Relaxed structures: Fm-3m HfB12(110) on Pm-3m RuAl(110)

3 cells of HfB12(110) on 9 of RuAl(110), with [1-12] along [2-21]; the film is strained by −0.9% and −0.9% in the plane and +0.4% along its normal. The learned potential PET-MAD placed the film on the substrate, for up to three pairs of terminations. DFT then relaxed up to 6 Å on each side of the interface, with the rest of the substrate held and the rest of the film rigid, and the same atoms of each slab alone.

The interface (Al54B144Hf12Ru54), relaxed in r2SCAN+rVV10:
264
Lattice="2.9786 8.4249 0 -11.9146 4.2124 0 0 0 35.84" pbc="T T F"
Ru -2.975 2.103 7.138
Ru 0.003 2.103 7.138
Ru -8.933 6.316 7.138
Ru -5.954 6.316 7.138
Ru -2.975 6.316 7.138
Ru 0.003 6.316 7.138
Ru -8.933 10.528 7.138
Ru -5.954 10.528 7.138
Ru -2.975 10.528 7.138
Al -10.422 4.21 7.171
Al -7.444 4.21 7.171
Al -4.465 4.21 7.171
Al -1.486 4.21 7.171
Al -10.422 8.422 7.171
Al -7.444 8.422 7.171
Al -4.465 8.422 7.171
Al -1.486 8.422 7.171
Al 1.493 8.422 7.171
Al -4.466 2.102 9.21
Al -1.487 2.102 9.21
Ru -8.934 4.208 9.243
Ru -5.955 4.208 9.243
Ru -2.977 4.208 9.243
Ru 0.002 4.208 9.243
Al -10.423 6.315 9.21
Al -7.445 6.315 9.21
Al -4.466 6.315 9.21
Al -1.487 6.315 9.21
Al 1.491 6.315 9.21
Ru -8.934 8.421 9.243
Ru -5.955 8.421 9.243
Ru -2.977 8.421 9.243
Ru 0.002 8.421 9.243
Al -7.445 10.527 9.21
Al -4.466 10.527 9.21
Ru -8.934 12.633 9.243
Ru -5.956 2.105 11.313
Ru -2.977 2.105 11.313
Ru 0.002 2.105 11.313
Al -10.424 4.211 11.329
Al -7.445 4.211 11.329
Al -4.467 4.211 11.329
Al -1.488 4.211 11.329
Ru -8.934 6.317 11.313
Ru -5.956 6.317 11.313
Ru -2.977 6.317 11.313
Ru 0.002 6.317 11.313
Al -10.424 8.423 11.329
Al -7.445 8.423 11.329
Al -4.467 8.423 11.329
Al -1.488 8.423 11.329
Al 1.491 8.423 11.329
Ru -8.934 10.53 11.313
Ru -5.956 10.53 11.313
Ru 0.004 0.019 13.44
Al -4.482 2.103 13.436
Al -1.492 2.108 13.438
Ru -8.937 4.212 13.448
Ru -5.985 4.197 13.425
Ru -2.969 4.195 13.416
Ru 0.008 4.218 13.436
Al -10.41 6.313 13.45
Al -7.451 6.319 13.418
Al -4.487 6.3 13.418
Al -1.504 6.308 13.404
Al 1.508 6.338 13.403
Ru -8.97 8.429 13.41
Ru -5.964 8.422 13.41
Ru -2.961 8.412 13.398
Ru 0.003 8.427 13.426
Al -7.449 10.535 13.429
Al -4.471 10.519 13.428
Al -4.483 4.177 15.439
Al -4.385 8.388 15.402
Al -7.55 8.467 15.418
Ru -3.006 2.075 15.547
Ru -0.005 2.152 15.543
Ru -5.982 6.312 15.541
Ru -3.014 6.267 15.517
Ru 0.007 6.32 15.468
Al -1.501 8.4 15.519
Ru -8.941 10.576 15.55
Al -10.432 4.242 15.57
Al -7.473 4.188 15.578
Al -1.498 4.194 15.576
Ru -8.877 6.331 15.588
Al -10.412 8.43 15.578
Al 1.493 8.461 15.568
Ru -5.954 10.516 15.551
Ru -3.01 10.478 15.594
Al -1.436 6.286 17.346
Al 1.412 6.287 17.414
Al -10.353 6.354 17.441
Ru -5.938 8.349 17.35
Al -7.431 10.602 17.517
Al -4.557 2.005 17.595
Al -1.544 2.182 17.562
Ru -5.855 4.156 17.608
Al -4.494 6.227 17.57
Ru -3.137 4.101 17.719
Al -4.489 10.418 17.663
Ru -9.022 4.146 17.837
Al -7.446 6.226 17.772
Ru 0.005 8.461 17.846
Ru -0.09 0.212 17.869
Ru -0.067 4.274 17.928
Ru -2.946 8.11 18.046
Ru -8.793 8.531 18.013
B -6.68 7.827 19.185
B -4.937 8.516 19.157
B 0.417 2.289 19.261
B -9.842 7.013 19.439
B -1.53 9.229 19.416
B -2.935 1.387 19.541
Hf -7.242 3.933 19.741
Hf -2.296 5.396 19.744
Hf -9.181 10.89 19.733
B 1.285 8.614 19.804
B -2.495 2.985 19.896
B -4.851 4.637 19.915
B 0.12 5.89 19.94
B -0.102 0.795 20.038
B -0.796 3.304 20.016
B -8.703 5.837 20.006
B -6.749 11.639 19.968
B -3.769 7.426 20.082
B -9.455 8.514 20.118
B -7.812 8.822 20.101
B -4.455 9.876 20.128
B -2.788 10.301 20.097
B -7.113 6.477 20.155
B -2.144 7.835 20.16
B -1.573 1.701 20.765
B -3.624 3.776 20.934
B -4.284 6.018 20.912
B 0.766 7.279 20.866
B -7.259 10.215 20.928
B -5.274 3.237 20.99
B -10.917 4.141 20.995
B -9.234 4.571 21.002
B -0.32 4.565 21.037
B 1.321 5.199 20.988
B -5.97 5.603 21.011
B -0.957 6.924 20.978
B -8.477 7.346 20.96
B -5.595 10.725 21.022
B -3.317 8.849 21.057
Hf -5.705 8.171 21.602
Hf -10.814 6.624 21.753
Hf -1.008 9.601 21.877
B -8.068 3.687 21.978
B -6.468 4.171 21.955
B -3.123 5.113 21.95
B -1.504 5.52 21.969
B 1.881 6.515 21.979
B -8.424 11.152 21.972
B -1.446 1.774 22.548
B -3.655 3.675 22.748
B -4.335 6.078 22.728
B -8.476 7.338 22.669
B 0.64 7.44 22.724
B -3.321 8.848 22.724
B -7.242 10.127 22.723
B -5.315 3.207 22.783
B -10.949 4.201 22.763
B -9.266 4.585 22.809
B -0.336 4.559 22.799
B 1.319 5.088 22.785
B -6.009 5.608 22.792
B -1.023 6.971 22.764
B -5.606 10.7 22.808
B -0.194 0.905 23.527
B -0.824 3.157 23.528
B -7.14 6.543 23.546
B -7.744 8.736 23.498
B -2.549 2.749 23.563
B -8.812 5.933 23.624
B -3.855 7.412 23.573
B -2.146 7.858 23.591
B -9.49 8.408 23.612
B 1.096 8.794 23.552
B -4.514 9.78 23.612
B -2.821 10.283 23.603
B -4.824 4.647 23.686
B 0.13 6.012 23.694
B -6.864 11.586 23.686
B -3.04 1.321 24.491
B 0.331 2.275 24.492
Hf -7.313 3.904 24.492
Hf -2.348 5.309 24.492
B -9.99 6.937 24.491
B -6.619 7.891 24.492
B -5.025 8.341 24.491
B -1.655 9.295 24.492
Hf -9.299 10.925 24.492
B -0.15 0.768 25.358
B -2.556 2.823 25.361
B -0.872 3.307 25.355
B -4.824 4.609 25.371
B -8.786 5.912 25.359
B 0.14 6.013 25.371
B -7.1 6.385 25.358
B -3.821 7.316 25.359
B -2.135 7.789 25.358
B -9.506 8.44 25.361
B 1.143 8.72 25.359
B -7.822 8.924 25.355
B -4.542 9.844 25.361
B -2.858 10.328 25.355
B -6.81 11.629 25.371
B -1.345 1.801 26.053
B -8.295 7.418 26.053
B -3.331 8.822 26.053
B -5.389 3.239 26.299
B -3.633 3.731 26.306
B -10.984 4.076 26.304
B -9.229 4.575 26.303
B -0.424 4.644 26.299
B 1.331 5.135 26.306
B -6.02 5.48 26.304
B -4.265 5.979 26.303
B -1.056 6.885 26.304
B 0.699 7.383 26.303
B -7.375 10.26 26.299
B -5.619 10.751 26.306
Hf -10.78 6.718 27.108
Hf -5.815 8.122 27.108
Hf -0.851 9.526 27.108
B -8.147 3.668 27.487
B -6.466 4.143 27.486
B -3.183 5.072 27.487
B -1.502 5.547 27.486
B 1.781 6.477 27.487
B -8.452 11.164 27.486
B -1.348 1.8 27.639
B -8.299 7.417 27.639
B -3.334 8.821 27.639
B -5.278 2.987 28.156
B -3.586 3.47 28.168
B -11.026 4.345 28.163
B -0.314 4.391 28.156
B -9.335 4.826 28.158
B 1.378 4.874 28.168
B -6.062 5.749 28.163
B -4.37 6.23 28.158
B -1.097 7.153 28.163
B 0.594 7.634 28.158
B -7.264 10.008 28.156
B -5.572 10.491 28.168
B -4.824 4.607 28.538
B 0.14 6.011 28.538
B -6.81 11.627 28.538
B -1.974 0.721 28.771
B -0.252 1.21 28.772
B -2.442 2.393 28.774
B -0.722 2.878 28.774
B -8.925 6.337 28.771
B -7.202 6.827 28.772
B -3.96 7.741 28.771
B -9.392 8.009 28.774
B -2.237 8.231 28.772
B -7.672 8.495 28.774
B -4.428 9.413 28.774
B -2.708 9.899 28.774
